Relaxed structures from a DFT study of these cases:
- the B step (close-packed, with a triangular microfacet) on the (111) surface of Pb (Fm-3m); unreconstructed, one layer high, from the vicinal (332) surface with terraces 16.1 Å wide
- the (332) surface of Pb (Fm-3m); unreconstructed, vicinal to (111)

They can include metastable forms, forms that only their symmetry keeps from distorting, and reference structures, such as a clean host or a free molecule. Many lattices were held, and may come from another functional.

A slab (34 Pb atoms), relaxed in PBEsol:
34
Lattice="3.4857 0 0 0 16.3493 0 0 0 29.3" pbc="T T F"
Pb 2.614 0.128 6.191
Pb 0.871 2.983 6.531
Pb 2.614 5.938 7.101
Pb 0.871 8.897 7.616
Pb 2.614 11.828 8.142
Pb 0.871 14.802 8.535
Pb 2.614 1.484 9.108
Pb 0.871 4.429 9.571
Pb 2.614 7.433 10.116
Pb 0.871 10.416 10.667
Pb 2.614 13.389 11.192
Pb 0.871 16.344 11.714
Pb 2.614 2.998 12.27
Pb 0.871 5.951 12.819
Pb 2.614 8.933 13.328
Pb 0.871 11.93 13.835
Pb 2.614 14.868 14.365
Pb 0.871 1.482 14.935
Pb 2.614 4.419 15.465
Pb 0.871 7.416 15.972
Pb 2.614 10.399 16.481
Pb 0.871 13.351 17.03
Pb 2.614 0.005 17.586
Pb 0.871 2.96 18.108
Pb 2.614 5.933 18.633
Pb 0.871 8.916 19.184
Pb 2.614 11.92 19.729
Pb 0.871 14.865 20.192
Pb 2.614 1.547 20.765
Pb 0.871 4.521 21.158
Pb 2.614 7.453 21.684
Pb 0.871 10.411 22.199
Pb 2.614 13.367 22.769
Pb 0.871 16.222 23.109

A slab (24 Pb atoms), relaxed in PBEsol:
24
Lattice="3.4857 0 0 0 16.3493 0 0 0 24.1" pbc="T T F"
Pb 0.871 14.967 6.282
Pb 2.614 1.479 6.664
Pb 0.871 4.479 7.18
Pb 2.614 7.419 7.718
Pb 0.871 10.364 8.175
Pb 2.614 13.272 8.569
Pb 0.871 -0.001 9.165
Pb 2.614 2.964 9.652
Pb 0.871 5.944 10.193
Pb 2.614 8.915 10.726
Pb 0.871 11.88 11.239
Pb 2.614 14.83 11.738
Pb 0.871 1.519 12.362
Pb 2.614 4.469 12.861
Pb 0.871 7.434 13.374
Pb 2.614 10.405 13.907
Pb 0.871 13.385 14.448
Pb 2.614 0.001 14.935
Pb 0.871 3.078 15.531
Pb 2.614 5.986 15.925
Pb 0.871 8.93 16.382
Pb 2.614 11.87 16.92
Pb 0.871 14.87 17.436
Pb 2.614 1.383 17.818
